Relaxed structures from a DFT study of the CsCl-type RuAl(110) / 7 atomic planes of N-terminated rock-salt TaN(111) / CsCl-type RuAl(110) junction

They can include metastable forms and reference structures, such as a clean host or a free molecule. Learned potentials proposed many of the starting structures, and made any amorphous part.

The stack (Al80N48Ru80Ta36), relaxed in r2SCAN under constraints:
244
Lattice="6.05 0 0 0 16.6345 0 0 0 41" pbc="T T F"
Al 1.512 0 6.5
Al 4.537 0 6.5
Ru 0 2.079 6.5
Ru 3.025 2.079 6.5
Al 1.512 4.159 6.5
Al 4.537 4.159 6.5
Ru 0 6.238 6.5
Ru 3.025 6.238 6.5
Al 1.512 8.317 6.5
Al 4.537 8.317 6.5
Ru 0 10.397 6.5
Ru 3.025 10.397 6.5
Al 1.512 12.476 6.5
Al 4.537 12.476 6.5
Ru 0 14.555 6.5
Ru 3.025 14.555 6.5
Ru 0 0 8.607
Ru 3.025 0 8.607
Al 1.512 2.079 8.607
Al 4.537 2.079 8.607
Ru 0 4.159 8.607
Ru 3.025 4.159 8.607
Al 1.512 6.238 8.607
Al 4.537 6.238 8.607
Ru 0 8.317 8.607
Ru 3.025 8.317 8.607
Al 1.512 10.397 8.607
Al 4.537 10.397 8.607
Ru 0 12.476 8.607
Ru 3.025 12.476 8.607
Al 1.512 14.555 8.607
Al 4.537 14.555 8.607
Al 1.492 0 10.728
Al 4.517 0 10.728
Ru 2.988 2.073 10.688
Ru 6.013 2.073 10.688
Al 1.489 4.158 10.685
Al 4.514 4.158 10.685
Ru 0.001 6.244 10.703
Ru 3.026 6.244 10.703
Al 1.533 8.317 10.728
Al 4.558 8.317 10.728
Ru 0.036 10.39 10.688
Ru 3.061 10.39 10.688
Al 1.536 12.475 10.685
Al 4.561 12.475 10.685
Ru 3.024 14.561 10.703
Ru 6.049 14.561 10.703
Al 1.42 2.088 12.763
Al 4.445 2.088 12.763
Ru 2.97 4.175 12.787
Ru 5.995 4.175 12.787
Al 1.51 6.252 12.843
Al 4.535 6.252 12.843
Al 1.605 10.405 12.763
Al 4.63 10.405 12.763
Ru 0.056 12.492 12.786
Ru 3.08 12.492 12.786
Al 1.514 14.569 12.842
Al 4.539 14.569 12.842
Ru 0.042 8.314 12.867
Ru 3.067 8.314 12.867
Ru 2.983 16.632 12.866
Ru 6.008 16.632 12.866
Al 1.392 4.146 14.772
Al 4.417 4.146 14.772
Al 1.633 12.462 14.771
Al 4.658 12.462 14.771
Al 1.392 0.015 14.919
Al 4.417 0.015 14.919
Al 1.632 8.331 14.92
Al 4.657 8.331 14.92
Ru 2.768 2.106 14.958
Ru 5.793 2.106 14.958
Ru 2.983 6.209 15.003
Ru 6.008 6.209 15.003
Ru 0.257 10.423 14.958
Ru 3.282 10.423 14.958
Ru 0.042 14.527 15.003
Ru 3.067 14.527 15.003
N 0.775 4.826 16.567
N 3.8 4.826 16.567
N 2.249 13.144 16.566
N 5.274 13.144 16.566
N 2.214 7.518 16.69
N 5.239 7.518 16.69
N 0.811 15.835 16.69
N 3.836 15.835 16.69
N 2.366 1.602 16.885
N 5.391 1.602 16.885
N 0.658 9.919 16.885
N 3.683 9.919 16.886
Ta 0.851 2.856 17.303
Ta 3.876 2.856 17.303
Ta 2.172 11.173 17.303
Ta 5.197 11.173 17.303
Ta 2.335 5.711 17.711
Ta 5.36 5.712 17.711
Ta 0.687 14.028 17.711
Ta 3.712 14.028 17.711
Ta 0.681 8.231 18.033
Ta 3.706 8.231 18.033
Ta 2.342 16.548 18.033
Ta 5.367 16.548 18.033
N 2.342 3.648 18.762
N 5.367 3.648 18.762
N 0.683 11.966 18.762
N 3.708 11.966 18.762
N 0.806 6.211 19.147
N 3.831 6.211 19.146
N 2.218 14.529 19.147
N 5.243 14.529 19.147
N 0.812 1.003 19.164
N 3.837 1.003 19.165
N 2.212 9.32 19.165
N 5.237 9.32 19.165
Ta 0.802 4.323 20.299
Ta 3.827 4.323 20.299
Ta 2.268 7.333 20.326
Ta 5.293 7.333 20.326
Ta 2.223 12.641 20.298
Ta 5.248 12.641 20.298
Ta 3.781 15.65 20.326
Ta 0.756 15.65 20.326
Ta 2.313 2.024 20.353
Ta 5.338 2.024 20.353
Ta 0.71 10.343 20.353
Ta 3.735 10.343 20.353
N 2.318 0.136 21.505
N 5.343 0.136 21.505
N 2.325 5.345 21.487
N 5.35 5.345 21.487
N 0.705 8.455 21.505
N 3.73 8.455 21.505
N 0.699 13.663 21.487
N 3.724 13.662 21.487
N 0.829 2.7 21.89
N 3.854 2.7 21.89
N 2.194 11.018 21.889
N 5.219 11.018 21.889
Ta 0.831 6.435 22.618
Ta 3.856 6.435 22.618
Ta 2.195 14.752 22.618
Ta 5.22 14.752 22.618
Ta 0.824 0.638 22.941
Ta 3.849 0.638 22.94
Ta 2.201 8.954 22.941
Ta 5.226 8.954 22.941
Ta 2.365 3.493 23.349
Ta 5.39 3.493 23.349
Ta 0.66 11.81 23.348
Ta 3.685 11.81 23.348
N 0.853 4.747 23.766
N 3.878 4.746 23.766
N 2.171 13.064 23.766
N 5.196 13.064 23.766
N 2.322 7.147 23.962
N 5.347 7.147 23.962
N 0.701 15.465 23.962
N 3.726 15.465 23.962
N 2.288 1.522 24.085
N 5.313 1.522 24.085
N 0.737 9.84 24.084
N 3.761 9.84 24.084
Ru 1.469 0.138 25.648
Ru 4.494 0.138 25.648
Ru 1.554 8.457 25.648
Ru 4.579 8.457 25.648
Ru 1.254 4.243 25.694
Ru 4.279 4.243 25.694
Al 2.905 6.335 25.732
Al 5.93 6.335 25.732
Ru 1.768 12.56 25.694
Ru 4.793 12.56 25.694
Al 0.119 14.65 25.732
Al 3.144 14.65 25.732
Al 2.903 2.204 25.88
Al 5.928 2.204 25.88
Al 0.119 10.52 25.879
Al 3.144 10.52 25.879
Al 3.022 0.097 27.809
Al 6.047 0.097 27.809
Ru 1.47 6.352 27.785
Ru 4.495 6.352 27.785
Al 0.001 8.414 27.808
Al 3.026 8.414 27.808
Ru 1.554 14.669 27.786
Ru 4.579 14.669 27.786
Ru 1.456 2.174 27.865
Ru 4.481 2.174 27.865
Al 2.931 4.261 27.889
Al 5.956 4.261 27.889
Ru 1.567 10.491 27.865
Ru 4.592 10.491 27.865
Al 0.092 12.578 27.889
Al 3.117 12.578 27.888
Ru 1.513 0.105 29.949
Ru 4.538 0.105 29.949
Al 3.004 6.349 29.924
Al 6.029 6.349 29.924
Ru 1.511 8.422 29.949
Ru 4.536 8.422 29.949
Al 0.019 14.667 29.924
Al 3.044 14.667 29.924
Al 3.001 2.192 29.966
Al 6.026 2.192 29.966
Ru 1.475 4.277 29.964
Ru 4.5 4.277 29.964
Al 0.022 10.509 29.966
Al 3.047 10.509 29.966
Ru 1.548 12.594 29.964
Ru 4.573 12.594 29.964
Al 3.024 0.112 32.045
Al 6.049 0.112 32.045
Ru 1.512 2.191 32.045
Ru 4.536 2.191 32.045
Al 3.024 4.27 32.045
Al 6.049 4.27 32.045
Ru 1.512 6.35 32.045
Ru 4.536 6.35 32.045
Al 3.024 8.429 32.045
Al 6.049 8.429 32.045
Ru 1.512 10.508 32.045
Ru 4.536 10.508 32.045
Al 3.024 12.587 32.045
Al 6.049 12.587 32.045
Ru 1.512 14.667 32.045
Ru 4.536 14.667 32.045
Ru 1.512 0.112 34.152
Ru 4.536 0.112 34.152
Al 3.024 2.191 34.152
Al 6.049 2.191 34.152
Ru 1.512 4.27 34.152
Ru 4.536 4.27 34.152
Al 3.024 6.35 34.152
Al 6.049 6.35 34.152
Ru 1.512 8.429 34.152
Ru 4.536 8.429 34.152
Al 3.024 10.508 34.152
Al 6.049 10.508 34.152
Ru 1.512 12.587 34.152
Ru 4.536 12.587 34.152
Al 3.024 14.667 34.152
Al 6.049 14.667 34.152

The stack (Al80N48Ru80Ta36), relaxed in r2SCAN under constraints:
244
Lattice="6.05 0 0 0 16.6345 0 0 0 41" pbc="T T F"
Al 1.512 0 6.5
Al 4.537 0 6.5
Ru 0 2.079 6.5
Ru 3.025 2.079 6.5
Al 1.512 4.159 6.5
Al 4.537 4.159 6.5
Ru 0 6.238 6.5
Ru 3.025 6.238 6.5
Al 1.512 8.317 6.5
Al 4.537 8.317 6.5
Ru 0 10.397 6.5
Ru 3.025 10.397 6.5
Al 1.512 12.476 6.5
Al 4.537 12.476 6.5
Ru 0 14.555 6.5
Ru 3.025 14.555 6.5
Ru 0 0 8.607
Ru 3.025 0 8.607
Al 1.512 2.079 8.607
Al 4.537 2.079 8.607
Ru 0 4.159 8.607
Ru 3.025 4.159 8.607
Al 1.512 6.238 8.607
Al 4.537 6.238 8.607
Ru 0 8.317 8.607
Ru 3.025 8.317 8.607
Al 1.512 10.397 8.607
Al 4.537 10.397 8.607
Ru 0 12.476 8.607
Ru 3.025 12.476 8.607
Al 1.512 14.555 8.607
Al 4.537 14.555 8.607
Al 1.487 0 10.684
Al 4.513 0 10.684
Ru 3.024 2.086 10.706
Ru 6.048 2.085 10.708
Al 1.529 4.158 10.727
Al 4.556 4.158 10.724
Ru 0.036 6.231 10.689
Ru 3.061 6.232 10.689
Al 1.539 8.313 10.691
Al 4.564 8.313 10.69
Ru 0.004 10.398 10.703
Ru 3.028 10.396 10.706
Al 1.494 12.472 10.716
Al 4.519 12.472 10.717
Ru 2.989 14.548 10.688
Ru 6.012 14.549 10.687
Ru 2.965 0.016 12.786
Ru 5.989 0.018 12.789
Al 1.508 2.098 12.849
Al 1.605 6.247 12.772
Al 4.633 6.249 12.774
Ru 0.064 8.328 12.794
Ru 3.091 8.33 12.799
Al 1.519 10.401 12.846
Al 4.555 10.403 12.843
Ru 2.983 12.469 12.847
Ru 6.008 12.476 12.841
Al 1.416 14.564 12.762
Al 4.442 14.562 12.768
Al 4.528 2.098 12.853
Ru 0.033 4.162 12.862
Ru 3.066 4.166 12.854
Al 4.411 0.004 14.758
Al 1.647 8.29 14.784
Al 4.687 8.292 14.789
Al 1.397 16.631 14.751
Al 4.65 4.147 14.925
Al 1.625 4.153 14.891
Al 1.394 12.468 14.869
Al 4.425 12.476 14.865
Ru 2.98 2.08 15.029
Ru 6.009 2.066 15.027
Ru 3.298 6.247 14.978
Ru 0.27 6.253 14.982
Ru 0.057 10.37 15.016
Ru 3.098 10.361 15.011
Ru 2.756 14.582 14.971
Ru 5.786 14.584 14.973
N 0.819 0.726 16.55
N 3.824 0.723 16.584
N 2.265 8.985 16.562
N 5.278 9.005 16.595
N 0.755 11.572 16.736
N 3.787 11.613 16.701
N 2.306 3.254 16.785
N 5.317 3.276 16.81
N 0.648 5.712 16.893
N 3.732 5.755 16.907
N 2.381 14.035 16.915
N 5.417 14.072 16.939
Ta 3.88 15.381 17.23
Ta 0.875 15.38 17.252
Ta 2.178 6.996 17.354
Ta 5.238 7.072 17.38
Ta 5.379 1.423 17.77
Ta 3.713 9.741 17.764
Ta 2.317 1.391 17.89
Ta 0.744 9.697 17.88
Ta 2.251 12.322 17.943
Ta 5.289 12.359 17.945
Ta 0.823 4.058 18.011
Ta 3.762 4.088 18.042
N 2.376 15.9 18.758
N 5.349 16.031 18.84
N 0.7 7.531 18.883
N 3.77 7.712 18.911
N 2.285 5.164 19.126
N 5.22 10.609 19.136
N 3.864 2.164 19.184
N 0.74 2.295 19.256
N 5.305 4.964 19.256
N 2.309 10.665 19.253
N 0.768 13.217 19.301
N 3.8 13.156 19.303
Ta 2.17 8.692 20.021
Ta 0.901 0.325 20.099
Ta 5.415 8.722 20.13
Ta 2.34 14.401 20.232
Ta 5.287 14.431 20.243
Ta 3.755 0.255 20.267
Ta 2.328 3.243 20.461
Ta 0.796 5.701 20.485
Ta 3.744 5.731 20.496
Ta 5.183 3.173 20.629
Ta 0.668 11.41 20.599
Ta 3.914 11.44 20.707
N 5.316 6.915 21.427
N 2.284 6.976 21.425
N 5.343 1.203 21.472
N 2.219 1.334 21.545
N 3.775 9.467 21.475
N 0.778 15.168 21.472
N 0.863 9.524 21.592
N 3.798 14.968 21.603
N 2.313 12.42 21.817
N 5.383 12.601 21.845
N 0.734 4.101 21.888
N 3.708 4.232 21.971
Ta 2.321 16.045 22.686
Ta 5.26 16.074 22.717
Ta 3.767 2.107 22.839
Ta 0.795 7.773 22.783
Ta 3.833 7.81 22.785
Ta 5.34 10.435 22.849
Ta 0.704 2.075 22.958
Ta 2.371 10.392 22.964
Ta 0.846 13.06 23.349
Ta 3.905 13.136 23.374
Ta 2.203 4.751 23.499
Ta 5.209 4.752 23.477
N 0.666 6.06 23.79
N 3.702 6.097 23.813
N 2.351 14.377 23.821
N 5.435 14.42 23.835
N 0.767 0.222 23.918
N 3.777 0.244 23.943
N 2.297 8.519 24.028
N 5.329 8.56 23.992
N 2.26 2.775 24.144
N 0.806 11.128 24.133
N 5.265 2.772 24.178
N 3.819 11.147 24.166
Ru 0.075 1.432 25.701
Ru 3.104 1.418 25.7
Ru 2.985 9.771 25.718
Ru 6.027 9.762 25.713
Ru 5.814 13.879 25.746
Ru 0.297 5.548 25.756
Ru 3.328 5.55 25.757
Ru 2.786 13.885 25.75
Al 1.434 15.985 25.803
Al 4.459 15.979 25.838
Al 1.658 7.657 25.864
Al 4.689 7.664 25.86
Al 1.396 11.84 25.939
Al 4.436 11.843 25.944
Al 1.673 3.493 25.971
Al 4.686 3.501 25.977
Al 1.555 1.399 27.876
Al 4.576 1.4 27.879
Ru 0.095 3.48 27.939
Ru 3.118 3.482 27.943
Ru 0.075 7.656 27.888
Ru 3.101 7.663 27.882
Al 1.529 9.729 27.885
Al 4.565 9.731 27.882
Ru 2.993 11.802 27.929
Ru 6.019 11.805 27.934
Ru 0.001 15.971 27.866
Ru 3.018 15.966 27.875
Al 1.641 5.57 27.961
Al 4.667 5.569 27.967
Al 1.451 13.883 27.955
Al 4.478 13.885 27.956
Ru 0.036 1.413 30.021
Ru 3.06 1.413 30.022
Al 1.571 3.498 30.044
Al 4.597 3.499 30.044
Ru 0.072 5.583 30.042
Ru 3.095 5.585 30.04
Al 1.565 7.661 30.012
Al 4.59 7.661 30.012
Ru 0.03 9.735 30.026
Ru 3.056 9.737 30.023
Al 1.519 11.82 30.039
Al 4.544 11.82 30.038
Ru 3.022 13.901 30.039
Ru 6.048 13.902 30.039
Al 1.527 15.974 30.004
Al 4.555 15.975 30.002
Al 1.546 1.42 32.122
Al 4.571 1.42 32.122
Ru 0.034 3.499 32.122
Ru 3.059 3.499 32.122
Al 1.546 5.579 32.122
Al 4.571 5.579 32.122
Ru 0.034 7.658 32.122
Ru 3.059 7.658 32.122
Al 1.546 9.737 32.122
Al 4.571 9.737 32.122
Ru 0.034 11.817 32.122
Ru 3.059 11.817 32.122
Al 1.546 13.896 32.122
Al 4.571 13.896 32.122
Ru 0.034 15.975 32.122
Ru 3.059 15.975 32.122
Ru 0.034 1.42 34.229
Ru 3.059 1.42 34.229
Al 1.546 3.499 34.229
Al 4.571 3.499 34.229
Ru 0.034 5.579 34.229
Ru 3.059 5.579 34.229
Al 1.546 7.658 34.229
Al 4.571 7.658 34.229
Ru 0.034 9.737 34.229
Ru 3.059 9.737 34.229
Al 1.546 11.817 34.229
Al 4.571 11.817 34.229
Ru 0.034 13.896 34.229
Ru 3.059 13.896 34.229
Al 1.546 15.975 34.229
Al 4.571 15.975 34.229

The stack (Al80N48Ru80Ta36), relaxed in r2SCAN under constraints:
244
Lattice="6.05 0 0 0 16.6345 0 0 0 41" pbc="T T F"
Al 1.512 0 6.5
Al 4.537 0 6.5
Ru 0 2.079 6.5
Ru 3.025 2.079 6.5
Al 1.512 4.159 6.5
Al 4.537 4.159 6.5
Ru 0 6.238 6.5
Ru 3.025 6.238 6.5
Al 1.512 8.317 6.5
Al 4.537 8.317 6.5
Ru 0 10.397 6.5
Ru 3.025 10.397 6.5
Al 1.512 12.476 6.5
Al 4.537 12.476 6.5
Ru 0 14.555 6.5
Ru 3.025 14.555 6.5
Ru 0 0 8.607
Ru 3.025 0 8.607
Al 1.512 2.079 8.607
Al 4.537 2.079 8.607
Ru 0 4.159 8.607
Ru 3.025 4.159 8.607
Al 1.512 6.238 8.607
Al 4.537 6.238 8.607
Ru 0 8.317 8.607
Ru 3.025 8.317 8.607
Al 1.512 10.397 8.607
Al 4.537 10.397 8.607
Ru 0 12.476 8.607
Ru 3.025 12.476 8.607
Al 1.512 14.555 8.607
Al 4.537 14.555 8.607
Al 1.536 0 10.683
Al 4.561 0 10.683
Ru 3.023 2.088 10.703
Ru 6.048 2.088 10.703
Al 1.491 4.162 10.72
Al 4.516 4.162 10.72
Ru 2.988 6.236 10.687
Ru 6.013 6.236 10.687
Al 1.488 8.317 10.69
Al 4.513 8.317 10.69
Ru 0 10.4 10.708
Ru 3.025 10.4 10.708
Al 1.534 12.472 10.727
Al 4.559 12.472 10.727
Ru 0.037 14.547 10.688
Ru 3.062 14.547 10.688
Ru 0.054 0.021 12.782
Ru 3.079 0.021 12.782
Al 1.511 2.098 12.84
Al 4.536 2.098 12.84
Al 1.421 6.251 12.764
Al 4.446 6.251 12.764
Ru 2.966 8.33 12.798
Ru 5.991 8.33 12.798
Al 1.509 10.403 12.849
Al 4.534 10.403 12.849
Al 1.606 14.563 12.761
Al 4.631 14.563 12.762
Ru 2.98 4.167 12.851
Ru 6.005 4.167 12.851
Ru 0.048 12.469 12.869
Ru 3.073 12.469 12.869
Al 1.628 0.004 14.763
Al 4.653 0.004 14.763
Al 1.375 8.296 14.794
Al 4.4 8.296 14.794
Al 1.388 4.152 14.891
Al 4.413 4.152 14.891
Al 1.64 12.498 14.9
Al 4.665 12.498 14.9
Ru 0.033 2.066 15.007
Ru 3.058 2.066 15.007
Ru 2.762 6.253 14.963
Ru 5.787 6.253 14.962
Ru 2.967 10.342 15.023
Ru 5.992 10.342 15.022
Ru 0.253 14.6 14.956
Ru 3.278 14.6 14.956
N 2.19 0.712 16.586
N 5.215 0.712 16.586
N 0.699 8.951 16.638
N 3.724 8.951 16.639
N 0.705 3.33 16.706
N 3.731 3.33 16.706
N 2.203 11.694 16.67
N 5.228 11.694 16.67
N 2.294 5.821 16.873
N 5.318 5.821 16.873
N 0.607 14.132 16.895
N 3.633 14.133 16.895
Ta 2.114 15.36 17.271
Ta 5.139 15.36 17.271
Ta 0.781 7.012 17.418
Ta 3.806 7.013 17.419
Ta 2.25 9.923 17.696
Ta 5.275 9.924 17.695
Ta 0.648 1.539 17.771
Ta 3.673 1.539 17.771
Ta 2.22 4.103 17.999
Ta 5.245 4.104 18
Ta 0.669 12.408 18.024
Ta 3.694 12.408 18.024
N 0.653 16.117 18.861
N 3.678 16.117 18.861
N 0.707 5.262 19.03
N 3.732 5.261 19.031
N 2.24 7.787 18.98
N 5.265 7.786 18.981
N 0.731 10.405 19.13
N 3.757 10.406 19.129
N 2.203 13.511 19.121
N 5.228 13.511 19.121
N 2.163 2.153 19.19
N 5.188 2.153 19.189
Ta 2.194 0.3 20.348
Ta 5.22 0.301 20.348
Ta 0.681 3.289 20.318
Ta 3.706 3.288 20.318
Ta 2.217 11.562 20.252
Ta 5.242 11.562 20.252
Ta 0.706 14.465 20.258
Ta 3.731 14.465 20.258
Ta 2.217 5.76 20.406
Ta 5.242 5.761 20.406
Ta 0.707 8.656 20.415
Ta 3.732 8.656 20.415
N 0.653 1.436 21.477
N 3.678 1.435 21.477
N 3.715 6.707 21.549
N 2.248 9.812 21.536
N 5.272 9.812 21.536
N 0.69 6.707 21.55
N 2.221 14.958 21.636
N 5.246 14.958 21.635
N 0.724 12.429 21.689
N 3.749 12.429 21.689
N 2.163 4.106 21.804
N 5.188 4.106 21.804
Ta 2.185 7.813 22.643
Ta 5.21 7.813 22.643
Ta 0.709 16.118 22.666
Ta 3.734 16.118 22.666
Ta 2.161 2.047 22.896
Ta 5.187 2.047 22.896
Ta 0.74 10.3 22.968
Ta 3.765 10.3 22.969
Ta 2.298 13.209 23.25
Ta 5.323 13.209 23.249
Ta 0.601 4.863 23.393
Ta 3.626 4.862 23.393
N 2.119 6.089 23.772
N 5.144 6.089 23.772
N 0.783 14.402 23.793
N 3.808 14.402 23.793
N 2.219 0.256 23.959
N 5.244 0.256 23.959
N 0.693 8.53 23.997
N 3.718 8.529 23.997
N 2.214 11.267 24.029
N 5.239 11.267 24.029
N 0.679 2.877 24.079
N 3.704 2.877 24.079
Ru 1.454 9.877 25.644
Ru 4.479 9.877 25.644
Ru 1.546 1.521 25.658
Ru 4.571 1.521 25.658
Ru 1.764 5.62 25.711
Ru 4.789 5.62 25.711
Ru 1.249 13.966 25.703
Ru 4.274 13.966 25.703
Al 0.127 7.722 25.766
Al 3.152 7.722 25.766
Al 2.9 16.068 25.774
Al 5.925 16.068 25.774
Al 0.115 3.582 25.902
Al 3.14 3.582 25.902
Al 2.886 11.924 25.872
Al 5.911 11.924 25.872
Al 3.024 1.488 27.825
Al 6.049 1.488 27.825
Ru 1.56 7.752 27.798
Ru 4.585 7.752 27.798
Al 3.021 9.818 27.817
Al 6.046 9.818 27.818
Ru 1.467 16.053 27.814
Ru 4.492 16.054 27.814
Ru 1.565 3.565 27.884
Ru 4.59 3.565 27.884
Al 0.093 5.657 27.905
Al 3.118 5.657 27.905
Ru 1.452 11.891 27.868
Ru 4.477 11.891 27.868
Al 2.932 13.97 27.902
Al 5.957 13.97 27.902
Al 0.021 7.749 29.939
Al 3.046 7.749 29.939
Al 3.003 16.059 29.946
Al 6.028 16.059 29.946
Ru 1.51 1.499 29.963
Ru 4.535 1.499 29.963
Al 0.022 3.587 29.984
Al 3.047 3.587 29.984
Ru 1.549 5.674 29.979
Ru 4.574 5.674 29.979
Ru 1.512 9.822 29.959
Ru 4.537 9.822 29.959
Al 2.999 11.904 29.976
Al 6.024 11.904 29.976
Ru 1.475 13.986 29.979
Ru 4.5 13.986 29.979
Al 3.024 1.508 32.06
Al 6.049 1.508 32.06
Ru 1.512 3.587 32.06
Ru 4.537 3.587 32.06
Al 3.024 5.666 32.06
Al 6.049 5.666 32.06
Ru 1.512 7.746 32.06
Ru 4.537 7.746 32.06
Al 3.024 9.825 32.06
Al 6.049 9.825 32.06
Ru 1.512 11.904 32.06
Ru 4.537 11.904 32.06
Al 3.024 13.984 32.06
Al 6.049 13.984 32.06
Ru 1.512 16.063 32.06
Ru 4.537 16.063 32.06
Ru 1.512 1.508 34.166
Ru 4.537 1.508 34.166
Al 3.024 3.587 34.166
Al 6.049 3.587 34.166
Ru 1.512 5.666 34.166
Ru 4.537 5.666 34.166
Al 3.024 7.746 34.166
Al 6.049 7.746 34.166
Ru 1.512 9.825 34.166
Ru 4.537 9.825 34.166
Al 3.024 11.904 34.166
Al 6.049 11.904 34.166
Ru 1.512 13.984 34.166
Ru 4.537 13.984 34.166
Al 3.024 16.063 34.166
Al 6.049 16.063 34.166
